Relaxed point defects in ScHf5N5 (C2/m)

Each is one defect in a periodic cell, named by the atoms that it adds and removes. Nearby atoms may have rearranged, and its site needn't be the most stable one. Unless it was free, the lattice is the bulk crystal's, which may come from another functional.

Mg in place of one Hf atom (Hf29MgN30Sc6), relaxed in r2SCAN:
66
Lattice="-3.0054 6.8058 -6.031 -6.0108 0 -12.062 -10.0875 0 -0.0012" pbc="T T T"
Hf -15.079 4.531 -15.078
N -12.057 2.282 -14.061
Hf -7.044 2.267 -14.059
N -7.029 4.546 -14.063
Hf -12.106 4.563 -14.046
Hf -14.057 2.262 -13.054
N -9.018 2.286 -13.053
N -14.059 4.532 -13.045
Hf -9 4.563 -13.021
Sc -6.017 0 -12.057
Sc -11.058 2.276 -12.065
N -6.016 2.253 -12.052
Sc -16.095 4.53 -12.061
N -11.049 4.553 -12.073
Hf -13.075 0 -11.078
N -8.057 0 -11.065
Hf -8.065 2.243 -11.103
N -13.093 2.274 -11.081
Hf -13.096 4.544 -11.072
N -8.048 4.52 -11.072
Hf -10.028 0 -10.064
Hf -15.047 2.242 -10.08
N -10.036 2.259 -10.061
N -15.096 4.524 -10.065
Hf -10.021 4.539 -10.066
N -5.033 0 -10.044
Mg -7.03 0 -9.047
Hf -12.074 2.275 -9.047
Hf -7.03 4.489 -9.047
N -9.027 0 -8.05
Hf -4.032 0 -8.029
Hf -9.101 2.242 -8.015
N -4.024 2.259 -8.032
N -9.052 4.524 -8.03
Hf -4.039 4.539 -8.028
Hf -11.073 0 -7.017
N -6.003 0 -7.028
Hf -5.995 2.243 -6.99
N -11.054 2.274 -7.014
Hf -11.051 4.544 -7.023
N -6.012 4.52 -7.022
Sc -8.043 0 -6.037
N -3.009 0 -6.027
Sc -13.089 2.276 -6.03
N -8.044 2.253 -6.042
Sc -8.053 4.53 -6.034
N -3.011 4.553 -6.021
N -10.094 0 -5.05
N -10.088 4.532 -5.05
Hf -5.06 4.563 -5.072
Hf -5.031 0 -5.009
Hf -10.091 2.262 -5.041
N -5.042 2.286 -5.041
Hf -12.075 0 -4.033
N -7.039 0 -4.033
N -12.09 2.282 -4.034
Hf -7.016 2.267 -4.035
N -7.031 4.546 -4.03
Hf -12.041 4.563 -4.049
Hf -9.068 0 -3.016
Hf -4.025 2.317 -3.016
Hf -6.062 0 -2
N -1.01 0 -1.998
N -8.042 0 -0.983
Hf -3.018 0 -1.022
N -5.04 0 -0.004
